Relaxed structures from a DFT study of In on Al's site at the threading mixed (a+c) dislocation in AlN (P63mc)

They can include metastable forms and reference structures, such as a clean host or a free molecule. Learned potentials proposed many of the starting structures, and made any amorphous part.

The defect in the dipole's cell (Al335InN336), relaxed in r2SCAN:
672
Lattice="18.421 -18.8895 1.8583 18.7425 18.8895 -2.6399 0 0 9.9566" pbc="T T T"
N 22.888 11.659 -1.552
N 16.703 11.743 -1.478
Al 27.486 7.244 -1.401
N 19.825 11.699 -1.433
N 15.292 14.504 -1.378
Al 25.934 9.86 -1.271
N 18.457 14.42 -1.259
N 21.547 14.378 -1.289
Al 24.433 7.211 -1.079
Al 13.499 9.943 -1.146
Al 26.069 4.58 -1.038
Al 15.111 7.204 -0.997
Al 22.871 9.875 -1.003
Al 24.455 12.524 -1.025
N 20.378 17.097 -0.985
N 17.293 17.152 -0.981
Al 18.258 7.215 -0.884
Al 21.365 7.204 -0.91
Al 16.653 9.921 -0.944
Al 19.783 9.897 -0.896
Al 15.136 12.655 -0.94
Al 27.89 2.03 -0.771
Al 16.835 4.515 -0.794
Al 19.957 4.52 -0.765
Al 23.034 4.522 -0.837
Al 18.295 12.601 -0.803
Al 21.399 12.571 -0.83
Al 34.494 0.975 -0.657
Al 31.435 1.179 -0.698
Al 24.846 1.852 -0.668
Al 18.683 1.819 -0.573
Al 21.77 1.82 -0.595
Al 16.944 15.332 -0.614
Al 20.058 15.283 -0.587
Al 29.572 -0.508 -0.531
Al 23.59 -0.879 -0.369
Al 26.659 -0.805 -0.374
N 32.004 4.754 -0.403
Al 18.893 18.008 -0.286
Al 25.46 -3.566 -0.094
Al 9.438 0.45 -0.071
Al 33.464 3.723 -0.133
N 30.389 -4.285 -0.01
N 7.099 4.414 -0.013
Al 28.648 -3.467 0.128
Al 6.547 0.775 0.052
Al 3.49 0.864 0.056
Al 27.193 -6.248 0.199
Al 13.181 -3.682 0.235
N 28.895 4.666 0.335
N 8.84 7.101 0.309
Al 5.434 3.535 0.387
N 10.377 4.269 0.484
N 27.435 7.259 0.477
N 10.411 9.918 0.468
Al 30.359 -6.129 0.556
N 8.713 -4.665 0.629
Al 8.622 3.431 0.604
N 25.893 9.886 0.613
Al 11.768 -6.371 0.707
In 30.623 3.563 0.656
Al 7.2 6.207 0.704
N 11.968 7.117 0.659
N 7.167 -7.272 0.788
N 26.03 4.557 0.843
N 24.41 7.213 0.808
N 13.521 9.946 0.771
N 32.629 -1.594 0.889
Al 29.018 6.402 0.894
N 15.126 7.193 0.916
N 22.846 9.89 0.888
N 24.406 12.562 0.862
Al 10.255 -9.016 0.975
Al 10.269 -3.877 0.995
N 13.679 4.41 0.968
Al 10.366 6.123 1.048
N 18.267 7.209 1.02
N 21.362 7.202 0.986
Al 27.469 9.013 1.041
N 16.662 9.925 0.963
N 19.775 9.906 1.004
N 15.153 12.672 0.969
Al 32.22 -3.419 1.088
N 27.931 1.94 1.119
N 16.854 4.495 1.114
N 19.971 4.506 1.135
N 23.035 4.508 1.055
N 18.281 12.621 1.099
N 21.367 12.597 1.066
Al 8.741 -6.414 1.199
N 5.812 -4.574 1.16
N 31.41 1.359 1.222
N 24.867 1.821 1.233
Al 11.94 8.972 1.203
N 29.555 -0.582 1.343
N 34.496 1.027 1.25
N 12.502 1.609 1.332
N 15.608 1.762 1.319
N 18.704 1.801 1.33
N 21.791 1.802 1.307
Al 25.98 6.348 1.31
N 20.008 15.318 1.314
N 16.903 15.357 1.29
Al 27.596 3.741 1.4
Al 13.557 6.257 1.423
Al 24.405 8.987 1.37
Al 13.518 11.782 1.365
N 7.788 -1.969 1.496
N 20.531 -0.908 1.541
N 23.612 -0.902 1.531
N 26.672 -0.844 1.523
Al 12.162 3.438 1.544
Al 22.925 6.307 1.547
Al 15.076 9.022 1.462
Al 22.905 11.654 1.536
N 4.716 -1.837 1.598
N 11.32 -1.332 1.634
N 14.356 -0.996 1.638
N 17.445 -0.919 1.574
Al 34.256 -0.806 1.593
Al 24.601 3.632 1.649
Al 16.714 6.314 1.6
Al 19.837 6.312 1.637
Al 18.219 9.013 1.582
Al 21.329 8.991 1.553
Al 16.69 11.726 1.591
Al 19.823 11.688 1.645
N 18.846 18.049 1.612
N 22.33 -14.388 1.709
N 19.224 -14.338 1.72
Al 7.375 -3.75 1.723
N 22.353 -3.619 1.745
Al 15.322 3.582 1.722
Al 15.258 14.456 1.684
N 19.252 -3.613 1.762
N 25.485 -3.596 1.815
Al 31.314 -0.549 1.755
N 9.412 0.482 1.792
Al 18.45 3.613 1.781
Al 21.544 3.612 1.759
N 33.372 3.782 1.755
Al 18.434 14.392 1.814
Al 21.533 14.356 1.794
Al 18.836 -17.984 1.935
N 16.204 -14.261 1.871
N 20.94 -11.684 1.872
N 24.086 -11.735 1.934
N 22.556 -9.018 1.94
N 20.947 -6.315 1.883
N 24.072 -6.322 1.927
N 16.18 -3.633 1.868
N 6.556 0.815 1.942
Al 23.371 0.916 1.949
Al 26.458 0.99 1.891
Al 29.508 1.264 1.929
N 17.848 -11.637 1.966
N 19.439 -8.987 1.96
N 17.851 -6.303 1.964
Al 4.383 -3.645 1.973
N 28.667 -3.489 2.026
Al 14.129 0.833 2.013
N 3.507 0.894 1.955
Al 17.2 0.897 1.996
Al 20.284 0.906 1.983
Al 33.052 1.999 2.031
N 16.354 -8.969 2.129
N 25.7 -9.028 2.065
N 27.221 -6.265 2.109
N 13.155 -3.758 2.102
Al 17.276 17.117 2.094
Al 20.353 17.07 2.091
Al 20.741 -15.299 2.209
N 14.788 -11.585 2.24
N 14.783 -6.338 2.185
Al 19.024 -1.802 2.216
Al 22.108 -1.801 2.195
Al 25.197 -1.767 2.211
Al 28.284 -1.655 2.218
Al 11.172 0.521 2.179
Al 17.689 -15.261 2.289
Al 15.952 -1.824 2.287
Al 9.485 -1.491 2.333
Al 6.336 -1.02 2.275
Al 3.232 -0.927 2.327
N 5.454 3.571 2.294
Al 19.382 -12.579 2.446
Al 22.479 -12.617 2.425
N 13.27 -8.967 2.446
Al 20.822 -4.506 2.386
Al 23.942 -4.499 2.413
Al 12.901 -1.968 2.396
Al 20.989 -9.901 2.514
Al 19.412 -7.196 2.528
Al 22.513 -7.211 2.502
N 30.408 -6.135 2.478
Al 17.747 -4.503 2.458
N 8.636 3.435 2.494
Al 16.33 -12.527 2.631
Al 17.908 -9.873 2.616
Al 24.11 -9.93 2.562
Al 25.652 -7.198 2.612
N 11.716 -6.34 2.586
Al 27.117 -4.421 2.565
Al 8.189 1.591 2.65
N 7.227 6.225 2.614
N 11.731 -11.597 2.668
Al 16.351 -7.195 2.693
Al 14.722 -4.549 2.655
Al 5.107 1.741 2.653
Al 2.024 1.8 2.653
N 30.424 3.664 2.716
Al 27.25 -9.947 2.758
N 10.143 -3.659 2.766
Al 31.948 4.628 2.84
N 28.951 6.37 2.774
Al 14.849 -9.841 2.875
N 10.206 -8.993 2.856
Al 28.802 -7.121 2.873
N 27.421 8.989 2.925
Al 13.313 -12.473 3.026
Al 13.298 -7.204 3.009
N 32.164 -3.433 2.968
Al 7.101 4.374 3.049
N 10.421 6.124 2.97
N 8.686 -6.361 3.078
Al 11.704 -4.552 3.101
Al 30.429 -4.302 3.077
N 11.974 8.96 3.12
N 25.924 6.315 3.198
Al 11.79 -9.853 3.262
N 27.5 3.662 3.265
N 13.585 6.242 3.333
N 24.367 8.971 3.26
N 13.544 11.79 3.282
Al 10.263 -7.246 3.448
N 12.143 3.448 3.437
N 22.885 6.283 3.442
Al 8.81 7.088 3.369
N 15.093 9.019 3.373
N 21.309 8.985 3.449
N 22.887 11.659 3.426
N 34.219 -0.766 3.485
N 24.538 3.589 3.54
Al 29.054 4.63 3.465
N 16.71 6.301 3.506
N 19.813 6.295 3.537
N 18.217 9.012 3.485
Al 10.383 9.911 3.53
N 16.703 11.743 3.5
N 19.825 11.699 3.545
N 7.277 -3.665 3.59
N 31.293 -0.527 3.618
N 15.301 3.561 3.628
Al 10.422 4.296 3.569
Al 27.48 7.244 3.571
N 15.292 14.504 3.6
Al 8.831 -4.625 3.745
N 18.416 3.588 3.684
N 21.497 3.579 3.658
Al 11.949 7.125 3.72
Al 25.933 9.86 3.707
N 18.456 14.42 3.719
N 21.546 14.378 3.689
N 18.849 -17.951 3.837
N 23.322 0.876 3.85
N 26.412 0.942 3.791
N 29.482 1.254 3.797
Al 13.499 9.942 3.832
Al 7.215 -7.255 3.885
N 4.316 -3.6 3.865
N 14.102 0.799 3.909
N 17.164 0.864 3.896
N 20.24 0.872 3.883
N 33.023 2.051 3.908
Al 26.051 4.582 3.94
Al 24.43 7.212 3.9
Al 32.632 -1.65 3.972
Al 13.656 4.452 4.029
Al 15.111 7.204 3.982
Al 16.653 9.921 4.034
Al 22.87 9.875 3.975
Al 24.455 12.524 3.953
Al 15.136 12.655 4.037
N 20.377 17.097 3.993
N 17.293 17.152 3.997
N 20.75 -15.271 4.112
N 18.983 -1.835 4.115
N 22.069 -1.835 4.096
N 25.164 -1.808 4.112
N 28.25 -1.711 4.113
N 11.153 0.552 4.054
Al 23.028 4.522 4.143
Al 18.257 7.215 4.094
Al 21.364 7.204 4.068
Al 19.783 9.897 4.083
Al 21.399 12.571 4.148
N 17.669 -15.23 4.185
N 15.911 -1.862 4.183
N 9.426 -1.384 4.236
N 6.278 -0.967 4.178
N 3.178 -0.881 4.228
Al 27.874 2.021 4.213
Al 16.834 4.515 4.184
Al 19.954 4.52 4.214
Al 18.294 12.601 4.175
N 19.376 -12.56 4.343
N 22.49 -12.594 4.327
Al 5.826 -4.597 4.258
N 20.793 -4.529 4.286
N 23.926 -4.522 4.32
N 12.882 -2.022 4.275
Al 34.481 0.982 4.328
Al 31.368 1.277 4.275
Al 24.837 1.85 4.315
N 20.983 -9.893 4.414
N 19.387 -7.206 4.425
N 22.504 -7.218 4.406
N 17.705 -4.531 4.352
Al 12.503 1.674 4.402
Al 15.592 1.792 4.393
Al 18.682 1.819 4.406
Al 21.766 1.82 4.385
Al 16.944 15.332 4.363
Al 20.058 15.283 4.391
N 16.304 -12.511 4.518
N 17.884 -9.869 4.509
N 24.121 -9.925 4.469
N 25.662 -7.21 4.525
N 14.661 -4.584 4.539
N 27.116 -4.454 4.481
Al 29.569 -0.515 4.475
N 8.138 1.654 4.54
Al 17.368 -17.041 4.566
N 16.308 -7.21 4.582
Al 7.736 -2.044 4.595
Al 20.509 -0.89 4.618
Al 23.59 -0.881 4.609
Al 26.657 -0.809 4.604
N 1.978 1.842 4.552
N 5.065 1.788 4.552
N 27.278 -9.956 4.675
Al 4.687 -1.869 4.676
Al 11.29 -1.213 4.729
Al 14.342 -0.954 4.714
Al 17.427 -0.895 4.652
N 31.913 4.718 4.711
Al 18.893 18.009 4.693
Al 19.246 -14.371 4.804
Al 22.347 -14.417 4.783
N 14.805 -9.852 4.76
N 28.835 -7.138 4.791
Al 19.238 -3.596 4.84
Al 22.332 -3.601 4.819
N 13.251 -12.497 4.909
Al 20.95 -11.698 4.95
N 13.242 -7.231 4.893
Al 25.459 -3.569 4.886
Al 9.438 0.45 4.907
Al 33.427 3.712 4.885
Al 16.204 -14.31 4.963
Al 24.079 -11.748 5.003
Al 19.446 -8.988 5.042
Al 22.549 -9.017 5.015
Al 17.855 -6.292 5.048
Al 20.938 -6.304 4.961
Al 24.053 -6.307 5
N 11.62 -4.631 4.97
N 30.388 -4.288 4.969
Al 16.178 -3.607 4.953
Al 6.547 0.775 5.03
Al 3.489 0.865 5.035
N 7.098 4.414 4.965
Al 17.873 -11.658 5.053
N 11.742 -9.872 5.144
Al 25.679 -9.028 5.133
Al 28.646 -3.471 5.108
Al 16.376 -8.973 5.218
Al 27.192 -6.25 5.178
Al 13.18 -3.682 5.213
Al 14.826 -11.622 5.329
N 10.204 -7.276 5.328
Al 14.803 -6.318 5.279
N 28.954 4.669 5.32
N 8.84 7.101 5.287
Al 5.432 3.536 5.365
N 10.411 9.919 5.446
Al 13.313 -8.981 5.54
Al 30.359 -6.131 5.535
N 10.377 4.269 5.462
N 27.429 7.263 5.451
N 8.713 -4.666 5.607
Al 8.621 3.431 5.582
N 11.967 7.117 5.638
N 25.891 9.887 5.591
Al 11.767 -6.372 5.685
Al 30.542 3.922 5.681
Al 7.199 6.207 5.683
N 13.521 9.945 5.749
Al 11.782 -11.621 5.762
N 7.167 -7.272 5.766
N 26.042 4.563 5.819
N 24.409 7.214 5.787
N 24.406 12.563 5.84
N 32.628 -1.593 5.874
N 13.679 4.41 5.946
Al 29.011 6.424 5.87
N 15.126 7.193 5.894
N 16.662 9.924 5.941
N 22.846 9.89 5.867
N 15.155 12.668 5.946
Al 10.255 -9.018 5.953
Al 10.269 -3.878 5.973
N 23.04 4.509 6.035
Al 10.365 6.123 6.026
N 18.267 7.209 5.998
N 21.362 7.202 5.964
Al 27.467 9.016 6.02
N 19.776 9.905 5.982
N 21.367 12.597 6.045
N 5.812 -4.574 6.138
Al 32.221 -3.417 6.066
N 27.94 1.957 6.096
N 16.855 4.495 6.092
N 19.973 4.506 6.114
N 18.282 12.619 6.078
Al 8.741 -6.415 6.177
N 34.494 1.028 6.233
N 31.419 1.38 6.188
N 24.872 1.824 6.214
Al 11.94 8.972 6.181
N 29.547 -0.533 6.342
N 12.502 1.609 6.31
N 15.609 1.762 6.297
N 18.705 1.801 6.308
N 21.793 1.802 6.285
Al 25.979 6.351 6.291
Al 24.405 8.988 6.349
Al 13.519 11.782 6.343
N 20.008 15.318 6.292
N 16.904 15.354 6.268
Al 27.614 3.75 6.368
Al 13.557 6.257 6.401
Al 15.076 9.021 6.441
N 17.321 -16.998 6.463
N 7.789 -1.97 6.474
N 20.531 -0.908 6.52
N 23.611 -0.901 6.508
N 26.668 -0.838 6.496
Al 12.162 3.437 6.523
Al 22.925 6.308 6.526
Al 21.329 8.991 6.531
Al 22.905 11.654 6.514
N 4.716 -1.837 6.577
N 11.32 -1.332 6.612
N 14.356 -0.996 6.616
N 17.445 -0.919 6.553
Al 34.256 -0.803 6.572
Al 24.611 3.635 6.627
Al 16.714 6.314 6.579
Al 19.837 6.312 6.616
Al 18.219 9.013 6.56
Al 16.69 11.724 6.57
Al 19.824 11.687 6.624
N 18.847 18.047 6.591
N 22.326 -14.388 6.687
N 19.212 -14.337 6.699
Al 7.375 -3.751 6.702
N 19.252 -3.613 6.74
N 22.353 -3.619 6.724
Al 31.313 -0.514 6.709
Al 15.323 3.581 6.7
Al 21.547 3.612 6.737
Al 15.262 14.448 6.662
N 16.159 -14.267 6.849
N 20.938 -11.685 6.85
N 16.18 -3.633 6.846
N 25.486 -3.593 6.794
N 9.412 0.482 6.77
Al 18.451 3.613 6.759
N 33.418 3.775 6.753
Al 18.435 14.39 6.793
Al 21.533 14.355 6.772
Al 18.832 -17.982 6.915
N 24.084 -11.735 6.912
N 17.842 -11.641 6.945
N 19.437 -8.989 6.938
N 22.556 -9.018 6.918
N 17.851 -6.304 6.943
N 20.947 -6.316 6.861
N 24.073 -6.321 6.905
N 6.556 0.815 6.92
N 3.507 0.894 6.933
Al 23.375 0.918 6.926
Al 26.477 0.998 6.862
Al 29.585 1.396 6.886
N 25.7 -9.027 7.044
Al 4.383 -3.646 6.952
N 28.67 -3.478 7.005
Al 14.129 0.833 6.992
Al 17.2 0.897 6.975
Al 20.285 0.906 6.961
Al 33.035 2.003 6.996
N 16.352 -8.97 7.106
N 27.222 -6.262 7.088
N 13.155 -3.757 7.08
Al 17.277 17.113 7.071
Al 20.354 17.069 7.069
Al 20.734 -15.297 7.186
N 14.781 -11.587 7.211
N 14.783 -6.337 7.164
Al 19.024 -1.802 7.194
Al 22.108 -1.801 7.173
Al 25.198 -1.763 7.188
Al 28.287 -1.634 7.183
Al 11.172 0.521 7.157
Al 17.667 -15.257 7.26
Al 15.952 -1.823 7.265
Al 9.485 -1.492 7.311
Al 6.337 -1.02 7.253
Al 3.232 -0.927 7.306
N 5.455 3.571 7.272
Al 19.378 -12.579 7.425
Al 22.478 -12.617 7.403
N 13.27 -8.966 7.424
Al 17.747 -4.503 7.436
Al 20.822 -4.506 7.364
Al 23.942 -4.498 7.391
Al 12.902 -1.968 7.374
Al 20.989 -9.901 7.492
Al 24.11 -9.93 7.54
Al 19.412 -7.197 7.506
Al 22.513 -7.211 7.481
N 30.408 -6.135 7.457
Al 27.12 -4.415 7.542
N 8.636 3.434 7.472
N 30.423 3.74 7.464
Al 16.321 -12.529 7.608
N 11.722 -11.584 7.639
Al 17.906 -9.875 7.594
Al 25.652 -7.196 7.59
N 11.716 -6.339 7.564
Al 14.722 -4.549 7.633
Al 8.189 1.59 7.628
Al 5.107 1.741 7.631
Al 2.024 1.801 7.63
N 7.228 6.225 7.592
Al 27.25 -9.946 7.737
Al 16.351 -7.196 7.671
N 10.143 -3.659 7.744
Al 31.988 4.64 7.729
N 28.958 6.381 7.749
N 10.203 -8.989 7.834
Al 14.848 -9.84 7.852
Al 28.802 -7.12 7.851
N 32.17 -3.442 7.946
N 10.421 6.124 7.949
N 27.421 8.989 7.903
Al 13.308 -12.442 8.008
Al 13.298 -7.203 7.987
Al 7.102 4.374 8.027
N 8.685 -6.359 8.056
Al 11.704 -4.551 8.079
Al 30.429 -4.301 8.053
N 11.974 8.961 8.098
Al 11.788 -9.844 8.243
N 27.52 3.664 8.228
N 25.93 6.315 8.179
N 24.368 8.97 8.238
N 13.585 6.242 8.311
Al 8.81 7.088 8.348
N 13.544 11.791 8.26
Al 10.261 -7.243 8.427
N 12.144 3.448 8.415
Al 29.078 4.638 8.427
N 22.887 6.283 8.42
N 15.093 9.02 8.351
N 21.31 8.984 8.427
N 34.218 -0.773 8.463
N 24.55 3.592 8.518
Al 10.422 4.296 8.548
N 16.71 6.301 8.484
N 19.814 6.295 8.516
N 18.218 9.012 8.463
Al 10.383 9.912 8.508
N 7.277 -3.665 8.568
N 31.29 -0.561 8.583
N 15.301 3.561 8.607
N 21.501 3.58 8.636
Al 8.831 -4.624 8.724
N 18.418 3.588 8.663
Al 11.95 7.125 8.698
N 18.849 -17.95 8.816
N 4.316 -3.6 8.844
N 23.328 0.878 8.827
N 26.431 0.948 8.766
N 29.555 1.33 8.791
Al 7.215 -7.254 8.864
Al 32.635 -1.678 8.934
N 14.103 0.799 8.887
N 17.165 0.864 8.874
N 20.243 0.873 8.862
N 33.026 2.036 8.884
N 11.153 0.552 9.032
Al 13.656 4.452 9.007
N 20.754 -15.271 9.089
N 18.983 -1.835 9.093
N 22.071 -1.834 9.074
N 25.166 -1.803 9.091
N 28.247 -1.692 9.077
N 17.681 -15.227 9.156
Al 5.826 -4.597 9.236
N 15.911 -1.862 9.161
N 9.427 -1.384 9.214
N 6.278 -0.966 9.156
N 3.178 -0.881 9.206
N 19.379 -12.559 9.321
N 22.491 -12.594 9.305
N 17.706 -4.53 9.33
N 20.794 -4.528 9.264
N 23.927 -4.52 9.298
N 12.882 -2.022 9.254
N 20.984 -9.892 9.392
N 24.121 -9.924 9.447
N 19.388 -7.204 9.403
N 22.505 -7.217 9.385
Al 12.503 1.674 9.381
Al 15.592 1.792 9.371
Al 17.366 -17.036 9.54
N 16.309 -12.505 9.495
N 17.886 -9.866 9.486
N 25.663 -7.208 9.503
N 14.661 -4.583 9.517
N 27.119 -4.448 9.458
N 8.138 1.654 9.519
N 1.981 1.842 9.53
N 5.066 1.788 9.53
N 16.309 -7.207 9.56
Al 7.736 -2.044 9.573
Al 17.428 -0.894 9.63
Al 20.51 -0.889 9.597
N 27.278 -9.955 9.653
N 14.81 -9.845 9.738
Al 4.687 -1.87 9.654
Al 11.291 -1.213 9.707
Al 14.342 -0.953 9.692
Al 19.254 -14.371 9.781
Al 22.349 -14.417 9.761
N 28.835 -7.137 9.77
Al 19.239 -3.595 9.818
Al 22.333 -3.6 9.797
Al 16.235 -14.303 9.946
N 13.261 -12.46 9.87
Al 20.953 -11.697 9.928
N 13.242 -7.229 9.871
Al 20.939 -6.303 9.939
N 11.62 -4.63 9.948
Al 16.179 -3.606 9.931
Al 17.878 -11.654 10.031
Al 24.079 -11.748 9.981
Al 19.448 -8.986 10.02
Al 22.55 -9.016 9.993
Al 17.856 -6.291 10.027
Al 24.054 -6.306 9.978
N 11.742 -9.867 10.124
Al 25.679 -9.027 10.111
Al 16.379 -8.969 10.196
Al 14.835 -11.613 10.314
N 10.203 -7.274 10.306
Al 14.804 -6.317 10.258
Al 13.315 -8.979 10.518
Al 11.794 -11.617 10.744
N 17.327 -16.998 11.439
